Relaxed structures from a DFT study of Mo(NtBu)2(NMe2)2 adsorbed on bare Ru(0001)

They can include metastable forms and reference structures, such as a clean host or a free molecule. Learned potentials proposed many of the starting structures, and made any amorphous part.

A slab (C12H30MoN4Ru100), relaxed in r2SCAN+rVV10 with the first 50 atoms held:
147
Lattice="13.485 0 0 -6.7425 11.6784 0 0 0 30" pbc="T T F"
Ru 0 1.557 5
Ru 2.697 1.557 5
Ru 5.394 1.557 5
Ru 8.091 1.557 5
Ru 10.788 1.557 5
Ru -1.349 3.893 5
Ru 1.349 3.893 5
Ru 4.045 3.893 5
Ru 6.742 3.893 5
Ru 9.44 3.893 5
Ru -2.697 6.229 5
Ru 0 6.229 5
Ru 2.697 6.229 5
Ru 5.394 6.229 5
Ru 8.091 6.229 5
Ru -4.045 8.564 5
Ru -1.349 8.564 5
Ru 1.349 8.564 5
Ru 4.045 8.564 5
Ru 6.742 8.564 5
Ru -5.394 10.9 5
Ru -2.697 10.9 5
Ru 0 10.9 5
Ru 2.697 10.9 5
Ru 5.394 10.9 5
Ru 1.349 0.779 7.126
Ru 4.045 0.779 7.126
Ru 6.742 0.779 7.126
Ru 9.44 0.779 7.126
Ru 12.136 0.779 7.126
Ru 0 3.114 7.126
Ru 2.697 3.114 7.126
Ru 5.394 3.114 7.126
Ru 8.091 3.114 7.126
Ru 10.788 3.114 7.126
Ru -1.349 5.45 7.126
Ru 1.349 5.45 7.126
Ru 4.045 5.45 7.126
Ru 6.742 5.45 7.126
Ru 9.44 5.45 7.126
Ru -2.697 7.786 7.126
Ru 0 7.786 7.126
Ru 2.697 7.786 7.126
Ru 5.394 7.786 7.126
Ru 8.091 7.786 7.126
Ru -4.045 10.121 7.126
Ru -1.349 10.121 7.126
Ru 1.349 10.121 7.126
Ru 4.045 10.121 7.126
Ru 6.742 10.121 7.126
Ru 0.005 1.568 9.245
Ru 1.349 3.896 9.247
Ru 9.439 3.892 9.246
Ru -2.7 6.227 9.241
Ru 4.045 8.549 9.245
Ru -5.389 10.893 9.247
Ru 2.667 10.911 9.209
Ru 5.418 10.905 9.214
Ru 2.693 1.558 9.263
Ru 5.396 1.56 9.258
Ru 8.087 1.562 9.254
Ru 10.787 1.556 9.255
Ru -1.351 3.894 9.25
Ru 4.043 3.882 9.257
Ru 6.746 3.889 9.252
Ru 0.001 6.221 9.25
Ru 2.703 6.238 9.258
Ru 5.388 6.231 9.261
Ru 8.093 6.231 9.253
Ru -4.048 8.561 9.257
Ru -1.358 8.571 9.254
Ru 1.365 8.571 9.278
Ru 6.731 8.567 9.257
Ru -2.696 10.9 9.259
Ru 0.005 10.894 9.257
Ru 4.057 10.191 11.248
Ru 1.374 0.796 11.295
Ru 4.057 0.779 11.306
Ru 6.743 0.78 11.305
Ru 9.419 0.798 11.301
Ru 12.131 0.816 11.284
Ru 0.006 3.143 11.299
Ru 2.686 3.109 11.301
Ru 5.403 3.072 11.296
Ru 8.101 3.102 11.303
Ru 10.78 3.12 11.301
Ru -1.367 5.423 11.29
Ru 1.35 5.42 11.286
Ru 4.027 5.42 11.312
Ru 6.774 5.43 11.304
Ru 9.46 5.445 11.299
Ru -2.739 7.781 11.297
Ru -0.046 7.763 11.307
Ru 8.112 7.78 11.289
Ru -4.015 10.116 11.299
Ru -1.38 10.143 11.301
Ru 5.415 7.72 11.416
Ru 2.61 7.81 11.436
Ru 1.418 10.09 11.423
Ru 6.75 10.142 11.368
H -0.574 8.1 13.138
N 2.171 8.97 13.173
H 4.377 4.967 13.335
H 6.607 5.208 13.33
H 12.449 0.606 13.404
N 5.114 7.717 13.413
Mo 4.212 9.401 13.425
N 6.468 10.293 13.467
H 0.759 0.479 13.578
H 0.619 6.73 13.562
H 9.273 0.328 13.708
H -0.048 10.432 13.786
C 13.272 0.011 13.852
C 0.16 7.668 13.885
H 7.535 8.548 13.948
H -4.981 10.031 14.013
H 3.209 6.073 14.122
H 7.496 6.563 14.112
C 4.185 5.607 14.229
C 6.639 5.899 14.203
C 7.511 9.602 14.222
C 1.192 8.71 14.281
C 5.311 6.634 14.393
H 10.598 1.217 14.49
C 9.905 0.37 14.604
H -0.521 7.433 14.708
C 0.452 9.998 14.659
N 3.868 10.8 14.806
H 13.165 0.145 14.938
H 6.812 5.219 15.042
H 4.163 4.895 15.059
H 1.139 10.738 15.059
H 7.332 9.69 15.305
H 2.365 7.228 15.37
H -0.303 9.781 15.418
H 9.25 0.597 15.458
C 1.883 8.188 15.544
C 5.307 7.205 15.817
H 2.618 8.906 15.901
H 4.394 7.759 16.022
H 6.164 7.864 15.96
C 4.412 10.727 16.144
H 5.116 9.901 16.244
H 1.141 8.048 16.334
H 4.937 11.654 16.413
H 5.377 6.394 16.545
H 3.615 10.589 16.892

A slab (C12H30MoN4Ru100), relaxed in r2SCAN+rVV10 with the first 50 atoms held:
147
Lattice="13.485 0 0 -6.7425 11.6784 0 0 0 30" pbc="T T F"
Ru 0 1.557 5
Ru 2.697 1.557 5
Ru 5.394 1.557 5
Ru 8.091 1.557 5
Ru 10.788 1.557 5
Ru -1.349 3.893 5
Ru 1.349 3.893 5
Ru 4.045 3.893 5
Ru 6.742 3.893 5
Ru 9.44 3.893 5
Ru -2.697 6.229 5
Ru 0 6.229 5
Ru 2.697 6.229 5
Ru 5.394 6.229 5
Ru 8.091 6.229 5
Ru -4.045 8.564 5
Ru -1.349 8.564 5
Ru 1.349 8.564 5
Ru 4.045 8.564 5
Ru 6.742 8.564 5
Ru -5.394 10.9 5
Ru -2.697 10.9 5
Ru 0 10.9 5
Ru 2.697 10.9 5
Ru 5.394 10.9 5
Ru 1.349 0.779 7.126
Ru 4.045 0.779 7.126
Ru 6.742 0.779 7.126
Ru 9.44 0.779 7.126
Ru 12.136 0.779 7.126
Ru 0 3.114 7.126
Ru 2.697 3.114 7.126
Ru 5.394 3.114 7.126
Ru 8.091 3.114 7.126
Ru 10.788 3.114 7.126
Ru -1.349 5.45 7.126
Ru 1.349 5.45 7.126
Ru 4.045 5.45 7.126
Ru 6.742 5.45 7.126
Ru 9.44 5.45 7.126
Ru -2.697 7.786 7.126
Ru 0 7.786 7.126
Ru 2.697 7.786 7.126
Ru 5.394 7.786 7.126
Ru 8.091 7.786 7.126
Ru -4.045 10.121 7.126
Ru -1.349 10.121 7.126
Ru 1.349 10.121 7.126
Ru 4.045 10.121 7.126
Ru 6.742 10.121 7.126
Ru 2.703 1.544 9.249
Ru -0.003 1.558 9.245
Ru 8.089 1.558 9.247
Ru 10.789 1.558 9.249
Ru -1.349 3.897 9.246
Ru 1.345 3.9 9.247
Ru 4.044 3.896 9.242
Ru 9.438 3.891 9.247
Ru -2.699 6.227 9.249
Ru 0.002 6.226 9.247
Ru 2.699 6.229 9.246
Ru 5.394 6.231 9.247
Ru -1.353 8.579 9.246
Ru 1.347 8.562 9.24
Ru 4.048 8.567 9.239
Ru 5.393 1.544 9.257
Ru 6.747 3.902 9.256
Ru 8.091 6.227 9.257
Ru -4.041 8.586 9.276
Ru 6.743 8.56 9.251
Ru -5.372 10.896 9.283
Ru -2.696 10.9 9.284
Ru -0.015 10.907 9.259
Ru 2.704 10.898 9.26
Ru 5.386 10.903 9.252
Ru 1.314 0.816 11.284
Ru 6.785 0.794 11.295
Ru 9.441 0.785 11.3
Ru 12.12 0.801 11.294
Ru -0.011 3.119 11.294
Ru 5.421 3.148 11.294
Ru 8.103 3.111 11.297
Ru 10.791 3.113 11.302
Ru 2.665 3.153 11.272
Ru -1.351 5.437 11.292
Ru 9.444 5.438 11.299
Ru 1.35 5.454 11.304
Ru 4.043 5.468 11.298
Ru 6.747 5.462 11.303
Ru -2.7 7.745 11.287
Ru 0.026 7.745 11.27
Ru 8.095 7.739 11.301
Ru 2.711 7.777 11.299
Ru 5.373 7.756 11.291
Ru 1.388 10.121 11.292
Ru 4.031 10.125 11.298
Ru 6.714 10.122 11.317
Ru 4.042 0.885 11.425
Ru -1.267 10.063 11.435
Ru -4.094 10.102 11.478
H 6.597 9.361 13.11
N 3.941 1.369 13.498
H 5.025 3.202 13.49
N -1.002 9.666 13.509
H 8.329 7.67 13.646
H -2.266 7.956 13.619
H 1.113 9.521 13.588
N -4.202 10.18 13.602
H 1.826 1.316 13.71
H 2.536 2.952 13.703
H -0.52 7.608 13.736
H 6.798 11.114 13.698
H 6.003 1.738 13.833
Mo -2.563 11.008 13.818
H 0.456 11.144 13.933
C 2.686 1.907 14.038
C 5.031 2.205 13.996
C -1.311 8.325 14.019
C 6.859 10.055 13.96
C 0.284 10.077 14.074
C -5.254 9.677 14.51
C 8.352 8.16 14.633
H 6.062 9.84 14.676
H 2.717 1.91 15.136
H 4.898 2.409 15.066
H -4.191 7.882 15.111
H -1.383 8.343 15.115
H 0.317 9.839 15.145
H 7.523 7.753 15.218
N -2.205 11.199 15.548
H -5.227 11.386 15.848
C -5.147 10.299 15.902
H 6.329 1.411 16.385
H -4.197 10.045 16.363
H 0.385 11.515 16.443
H 7.527 9.92 16.527
C 6.364 0.457 16.91
C -1.751 11.443 16.896
H 3.911 1.638 17.122
H -0.897 9.461 17.163
H 2.992 0.217 17.644
C 3.982 0.67 17.62
C -1.638 10.104 17.641
H -2.593 9.578 17.655
H 6.665 0.647 17.942
H 4.311 0.84 18.648
H -1.326 10.277 18.673

A slab (C12H30MoN4Ru100), relaxed in r2SCAN+rVV10 with the first 50 atoms held:
147
Lattice="13.485 0 0 -6.7425 11.6784 0 0 0 30" pbc="T T F"
Ru 0 1.557 5
Ru 2.697 1.557 5
Ru 5.394 1.557 5
Ru 8.091 1.557 5
Ru 10.788 1.557 5
Ru -1.349 3.893 5
Ru 1.349 3.893 5
Ru 4.045 3.893 5
Ru 6.742 3.893 5
Ru 9.44 3.893 5
Ru -2.697 6.229 5
Ru 0 6.229 5
Ru 2.697 6.229 5
Ru 5.394 6.229 5
Ru 8.091 6.229 5
Ru -4.045 8.564 5
Ru -1.349 8.564 5
Ru 1.349 8.564 5
Ru 4.045 8.564 5
Ru 6.742 8.564 5
Ru -5.394 10.9 5
Ru -2.697 10.9 5
Ru 0 10.9 5
Ru 2.697 10.9 5
Ru 5.394 10.9 5
Ru 1.349 0.779 7.126
Ru 4.045 0.779 7.126
Ru 6.742 0.779 7.126
Ru 9.44 0.779 7.126
Ru 12.136 0.779 7.126
Ru 0 3.114 7.126
Ru 2.697 3.114 7.126
Ru 5.394 3.114 7.126
Ru 8.091 3.114 7.126
Ru 10.788 3.114 7.126
Ru -1.349 5.45 7.126
Ru 1.349 5.45 7.126
Ru 4.045 5.45 7.126
Ru 6.742 5.45 7.126
Ru 9.44 5.45 7.126
Ru -2.697 7.786 7.126
Ru 0 7.786 7.126
Ru 2.697 7.786 7.126
Ru 5.394 7.786 7.126
Ru 8.091 7.786 7.126
Ru -4.045 10.121 7.126
Ru -1.349 10.121 7.126
Ru 1.349 10.121 7.126
Ru 4.045 10.121 7.126
Ru 6.742 10.121 7.126
Ru 5.386 1.554 9.25
Ru 8.09 1.561 9.236
Ru 9.442 3.898 9.247
Ru 5.394 6.231 9.25
Ru 8.099 6.232 9.248
Ru -1.35 8.571 9.244
Ru 1.355 8.563 9.248
Ru 4.044 8.564 9.248
Ru 6.74 8.563 9.245
Ru -5.395 10.894 9.246
Ru -0.007 10.895 9.228
Ru 5.39 10.903 9.241
Ru -0.011 1.558 9.251
Ru 2.715 1.558 9.276
Ru 10.791 1.554 9.251
Ru -1.343 3.892 9.254
Ru 1.351 3.893 9.256
Ru 4.058 3.874 9.284
Ru 6.729 3.883 9.275
Ru -2.699 6.225 9.262
Ru 0.004 6.225 9.261
Ru 2.696 6.231 9.251
Ru -4.047 8.563 9.26
Ru -2.685 10.908 9.263
Ru 2.697 10.902 9.255
Ru 1.303 0.769 11.303
Ru 6.778 0.758 11.305
Ru 9.439 0.778 11.302
Ru 12.103 0.784 11.3
Ru -0.016 3.128 11.297
Ru 2.66 3.141 11.312
Ru 8.133 3.106 11.294
Ru 10.788 3.112 11.303
Ru -1.344 5.417 11.302
Ru 1.349 5.444 11.3
Ru 9.461 5.444 11.294
Ru 4.015 5.486 11.313
Ru 6.782 5.481 11.304
Ru -2.72 7.751 11.301
Ru 0.031 7.754 11.299
Ru 2.711 7.791 11.295
Ru 5.394 7.818 11.289
Ru 8.089 7.802 11.296
Ru -4.084 10.101 11.279
Ru 1.388 10.15 11.287
Ru 4.045 10.122 11.307
Ru 6.726 10.091 11.287
Ru 3.961 0.733 11.449
Ru -1.328 10.08 11.385
Ru 5.424 3.215 11.466
H 0.951 0.85 13.276
H 6.913 5.877 13.319
H 0.046 8.04 13.319
H 4.564 5.909 13.369
N -1.246 9.766 13.413
N 3.86 0.834 13.497
Mo 5.639 1.44 13.458
N 5.648 3.327 13.482
H -2.543 8.066 13.481
H 0.847 9.656 13.585
H 2.159 2.941 13.678
H -5.054 10.928 13.743
C -0.065 9.079 13.807
H -3.308 9.668 13.755
C -2.395 9.095 13.938
C 1.51 0.277 14.062
H 8.421 2.279 14.124
H 7.876 4.611 14.154
C 6.988 5.239 14.23
C 4.514 5.358 14.331
H 3.56 4.841 14.391
C 2.774 1.012 14.478
C 5.718 4.422 14.459
H 9.046 0.688 14.554
C 2.424 2.488 14.648
N 6.966 0.923 14.823
C 8.314 1.459 14.837
H 0.783 0.258 14.88
H -0.059 8.823 14.879
H 7.131 5.97 15.031
H -2.303 8.902 15.021
H 3.263 3.033 15.066
H 4.547 6.137 15.098
H 1.558 2.608 15.304
H -0.89 11.068 15.722
C 3.247 0.455 15.827
H 8.577 1.826 15.841
H 0.868 10.877 15.838
H -3.281 11.067 15.75
C 5.787 3.854 15.885
C 0.047 11.605 15.857
H 6.689 3.257 16.015
H 4.927 3.221 16.108
H 4.156 0.968 16.15
H 2.481 0.604 16.59
H 5.801 4.674 16.605
H 6.79 0.396 16.852

The free adsorbate (C12H30MoN4), relaxed in r2SCAN+rVV10:
47
C12H30MoN4
Mo 0.421 0.63 0.026
C -3.308 -0.226 0.532
C -2.624 0.26 -0.751
C -3.353 1.494 -1.297
C -2.625 -0.852 -1.805
N -1.27 0.634 -0.444
H -3.291 0.559 1.289
H -2.787 -1.098 0.929
H -4.348 -0.498 0.333
H -2.864 1.851 -2.205
H -4.391 1.253 -1.534
H -3.341 2.299 -0.56
H -3.649 -1.125 -2.072
H -2.115 -1.736 -1.421
H -2.106 -0.519 -2.705
C 2.574 -2.798 -0.147
C 1.307 -2.345 0.589
C 0.092 -3.105 0.053
C 1.459 -2.591 2.095
N 1.144 -0.932 0.377
H 2.479 -2.6 -1.216
H 3.444 -2.257 0.229
H 2.739 -3.868 -0.002
H 0.204 -4.179 0.218
H -0.815 -2.766 0.556
H -0.021 -2.926 -1.017
H 2.323 -2.05 2.482
H 1.596 -3.656 2.296
H 0.57 -2.245 2.625
C 2.822 1.091 -1.761
N 1.443 1.414 -1.463
C 0.9 2.386 -2.388
H 3.467 1.978 -1.672
H 3.193 0.328 -1.08
H 2.923 0.717 -2.791
H 1.45 3.337 -2.334
H -0.147 2.584 -2.167
H 0.974 2.024 -3.424
C -0.358 2.767 2.026
N 0.55 1.695 1.678
C 1.579 1.51 2.68
H -1.147 2.858 1.282
H 0.169 3.73 2.091
H -0.822 2.582 3.006
H 2.225 0.675 2.416
H 1.132 1.308 3.665
H 2.201 2.41 2.782

A slab (C12H30MoN4Ru100), relaxed in rev-vdW-DF2 with the first 50 atoms held:
147
Lattice="13.5565 0 0 -6.7782 11.7403 0 0 0 30.159" pbc="T T F"
Ru 0 1.565 5.027
Ru 2.711 1.565 5.027
Ru 5.423 1.565 5.027
Ru 8.134 1.565 5.027
Ru 10.845 1.565 5.027
Ru -1.356 3.914 5.027
Ru 1.356 3.914 5.027
Ru 4.066 3.914 5.027
Ru 6.778 3.914 5.027
Ru 9.49 3.914 5.027
Ru -2.711 6.262 5.027
Ru 0 6.262 5.027
Ru 2.711 6.262 5.027
Ru 5.423 6.262 5.027
Ru 8.134 6.262 5.027
Ru -4.066 8.609 5.027
Ru -1.356 8.609 5.027
Ru 1.356 8.609 5.027
Ru 4.066 8.609 5.027
Ru 6.778 8.609 5.027
Ru -5.423 10.958 5.027
Ru -2.711 10.958 5.027
Ru 0 10.958 5.027
Ru 2.711 10.958 5.027
Ru 5.423 10.958 5.027
Ru 1.356 0.783 7.164
Ru 4.066 0.783 7.164
Ru 6.778 0.783 7.164
Ru 9.49 0.783 7.164
Ru 12.2 0.783 7.164
Ru 0 3.131 7.164
Ru 2.711 3.131 7.164
Ru 5.423 3.131 7.164
Ru 8.134 3.131 7.164
Ru 10.845 3.131 7.164
Ru -1.356 5.479 7.164
Ru 1.356 5.479 7.164
Ru 4.066 5.479 7.164
Ru 6.778 5.479 7.164
Ru 9.49 5.479 7.164
Ru -2.711 7.827 7.164
Ru 0 7.827 7.164
Ru 2.711 7.827 7.164
Ru 5.423 7.827 7.164
Ru 8.134 7.827 7.164
Ru -4.066 10.175 7.164
Ru -1.356 10.175 7.164
Ru 1.356 10.175 7.164
Ru 4.066 10.175 7.164
Ru 6.778 10.175 7.164
Ru 0.005 1.575 9.293
Ru 2.707 1.566 9.309
Ru 5.424 1.569 9.304
Ru 8.129 1.571 9.299
Ru 10.844 1.565 9.3
Ru -1.358 3.917 9.297
Ru 1.356 3.918 9.295
Ru 4.065 3.905 9.305
Ru 6.78 3.91 9.299
Ru 9.489 3.913 9.294
Ru -2.715 6.26 9.289
Ru 0.001 6.254 9.298
Ru 2.717 6.273 9.307
Ru 5.416 6.266 9.31
Ru 8.135 6.265 9.3
Ru -4.07 8.606 9.304
Ru -1.365 8.617 9.302
Ru 1.373 8.616 9.327
Ru 4.067 8.595 9.297
Ru 6.765 8.612 9.309
Ru -5.42 10.951 9.297
Ru -2.71 10.957 9.307
Ru 0.005 10.952 9.307
Ru 2.682 10.97 9.257
Ru 5.446 10.963 9.264
Ru 12.19 0.823 11.343
Ru 1.358 5.45 11.348
Ru 4.079 10.248 11.308
Ru 1.381 0.8 11.355
Ru 4.077 0.783 11.365
Ru 6.778 0.786 11.365
Ru 9.471 0.803 11.358
Ru 2.7 3.127 11.361
Ru 5.43 3.094 11.357
Ru 8.143 3.122 11.364
Ru 10.838 3.135 11.361
Ru 0.005 3.158 11.361
Ru 4.047 5.448 11.369
Ru -1.376 5.454 11.351
Ru 6.808 5.456 11.362
Ru 9.505 5.475 11.359
Ru -2.751 7.822 11.358
Ru -0.046 7.803 11.366
Ru 8.154 7.819 11.351
Ru -4.038 10.17 11.359
Ru -1.387 10.196 11.362
Ru 6.783 10.196 11.433
Ru 5.444 7.758 11.493
Ru 2.628 7.854 11.504
Ru 1.426 10.146 11.483
H -0.566 8.073 13.21
N 2.182 9.03 13.244
H 4.358 5.026 13.441
H 6.641 5.267 13.424
H 12.532 0.595 13.502
N 5.138 7.751 13.497
Mo 4.241 9.446 13.502
N 6.513 10.335 13.54
H 0.781 0.461 13.649
H 0.691 6.747 13.652
H 9.345 0.31 13.781
H -0.123 10.429 13.791
C 6.584 11.733 13.941
C 0.195 7.678 13.966
H 7.582 8.569 13.987
H -4.997 10.059 14.079
C 6.66 5.933 14.325
H 3.211 6.121 14.29
H 7.53 6.597 14.266
C 7.559 9.625 14.283
C 4.198 5.651 14.358
C 1.188 8.767 14.351
C 5.332 6.678 14.502
H 10.636 1.214 14.626
C 9.953 0.344 14.703
C 0.395 10.041 14.685
H -0.484 7.428 14.799
N 3.909 10.846 14.897
H 13.28 0.115 15.039
H 1.049 10.833 15.065
H 4.205 4.925 15.187
H 6.809 5.228 15.16
H 7.38 9.695 15.376
H 2.387 7.338 15.501
H -0.363 9.817 15.453
H 9.267 0.539 15.552
C 1.875 8.297 15.643
C 5.327 7.273 15.922
H 2.591 9.047 15.996
H 4.41 7.841 16.119
H 6.195 7.931 16.065
C 4.468 10.789 16.235
H 5.187 9.967 16.339
H 1.119 8.155 16.43
H 4.986 11.733 16.493
H 5.387 6.465 16.666
H 3.673 10.65 16.997

A slab (C12H30MoN4Ru100), relaxed in vdW-DF2 with the first 50 atoms held:
147
Lattice="13.9732 0 0 -6.9866 12.1011 0 0 0 31.086" pbc="T T F"
Ru 0 1.613 5.181
Ru 2.795 1.613 5.181
Ru 5.589 1.613 5.181
Ru 8.384 1.613 5.181
Ru 11.178 1.613 5.181
Ru -1.398 4.034 5.181
Ru 1.398 4.034 5.181
Ru 4.191 4.034 5.181
Ru 6.986 4.034 5.181
Ru 9.782 4.034 5.181
Ru -2.795 6.455 5.181
Ru 0 6.455 5.181
Ru 2.795 6.455 5.181
Ru 5.589 6.455 5.181
Ru 8.384 6.455 5.181
Ru -4.191 8.874 5.181
Ru -1.398 8.874 5.181
Ru 1.398 8.874 5.181
Ru 4.191 8.874 5.181
Ru 6.986 8.874 5.181
Ru -5.589 11.295 5.181
Ru -2.795 11.295 5.181
Ru 0 11.295 5.181
Ru 2.795 11.295 5.181
Ru 5.589 11.295 5.181
Ru 1.398 0.807 7.384
Ru 4.191 0.807 7.384
Ru 6.986 0.807 7.384
Ru 9.782 0.807 7.384
Ru 12.575 0.807 7.384
Ru 0 3.227 7.384
Ru 2.795 3.227 7.384
Ru 5.589 3.227 7.384
Ru 8.384 3.227 7.384
Ru 11.178 3.227 7.384
Ru -1.398 5.647 7.384
Ru 1.398 5.647 7.384
Ru 4.191 5.647 7.384
Ru 6.986 5.647 7.384
Ru 9.782 5.647 7.384
Ru -2.795 8.068 7.384
Ru 0 8.068 7.384
Ru 2.795 8.068 7.384
Ru 5.589 8.068 7.384
Ru 8.384 8.068 7.384
Ru -4.191 10.487 7.384
Ru -1.398 10.487 7.384
Ru 1.398 10.487 7.384
Ru 4.191 10.487 7.384
Ru 6.986 10.487 7.384
Ru -0.005 1.615 9.576
Ru 2.794 1.623 9.583
Ru 5.588 1.621 9.576
Ru 8.38 1.617 9.581
Ru 11.172 1.615 9.58
Ru -1.402 4.033 9.577
Ru 1.392 4.035 9.583
Ru 4.188 4.04 9.586
Ru 6.989 4.026 9.582
Ru 9.78 4.03 9.578
Ru -2.796 6.452 9.574
Ru -0.007 6.452 9.576
Ru 2.8 6.487 9.62
Ru 5.579 6.486 9.616
Ru 8.385 6.458 9.576
Ru -4.201 8.874 9.582
Ru -1.41 8.878 9.577
Ru 1.411 8.864 9.616
Ru 4.197 8.868 9.596
Ru 6.959 8.89 9.618
Ru -5.613 11.283 9.588
Ru -2.79 11.296 9.582
Ru -0.01 11.301 9.577
Ru 2.796 11.286 9.575
Ru 5.601 11.281 9.571
Ru 4.2 0.816 11.7
Ru 6.988 0.804 11.709
Ru 9.783 0.803 11.701
Ru 12.523 0.823 11.688
Ru 1.435 0.853 11.676
Ru -0.01 3.225 11.703
Ru 2.788 3.228 11.703
Ru 5.586 3.217 11.699
Ru 8.388 3.206 11.707
Ru 11.18 3.218 11.71
Ru -1.428 5.633 11.697
Ru 1.375 5.594 11.701
Ru 4.185 5.61 11.712
Ru 7.019 5.602 11.689
Ru 9.801 5.653 11.696
Ru 8.424 8.042 11.69
Ru -2.815 8.064 11.705
Ru -0.072 8.075 11.692
Ru -4.141 10.494 11.68
Ru -1.414 10.504 11.697
Ru 1.374 10.532 11.693
Ru 4.199 10.506 11.74
Ru 5.695 8.009 11.927
Ru 2.631 8.027 11.951
Ru 7.043 10.566 11.954
H 7.345 5.633 13.943
N 7.337 10.863 13.945
H 0.715 5.955 14.015
H -0.366 8.262 13.997
Mo 4.104 9.106 13.989
N 5.575 7.91 14.114
N 2.436 8.161 14.053
H 13.143 0.504 14.243
H 4.82 5.257 14.185
H 8.45 9.102 14.325
H 0.922 0.781 14.386
C 0.109 0.063 14.592
H 2.021 11.241 14.563
H 8.118 7.047 14.685
C -5.628 10.114 14.711
H -4.639 10.603 14.667
C 7.363 6.276 14.835
C 1.169 6.193 14.985
C 0.131 8.493 14.95
H 0.294 9.571 14.991
H 2.071 5.594 15.097
C 5.97 6.866 15.133
C 1.457 7.71 15.101
H 10.046 0.421 15.198
C 4.946 5.707 15.177
N 3.867 10.56 15.372
C 2.72 11.489 15.36
H 3.976 6.055 15.52
H 7.68 5.631 15.66
H -0.572 8.209 15.739
H -6.93 12.048 15.681
H 0.45 5.887 15.751
H 8.057 10.06 15.771
H 5.292 4.919 15.852
H 2.185 11.454 16.321
C 6.035 7.532 16.536
C 2.008 7.995 16.529
H 5.655 10.274 16.471
C 4.719 10.821 16.541
H 6.8 8.309 16.561
H 4.944 11.891 16.624
H 2.949 7.473 16.706
H 2.166 9.06 16.687
H 5.078 7.976 16.81
H 6.287 6.781 17.289
H 1.285 7.64 17.267
H 4.206 10.519 17.466
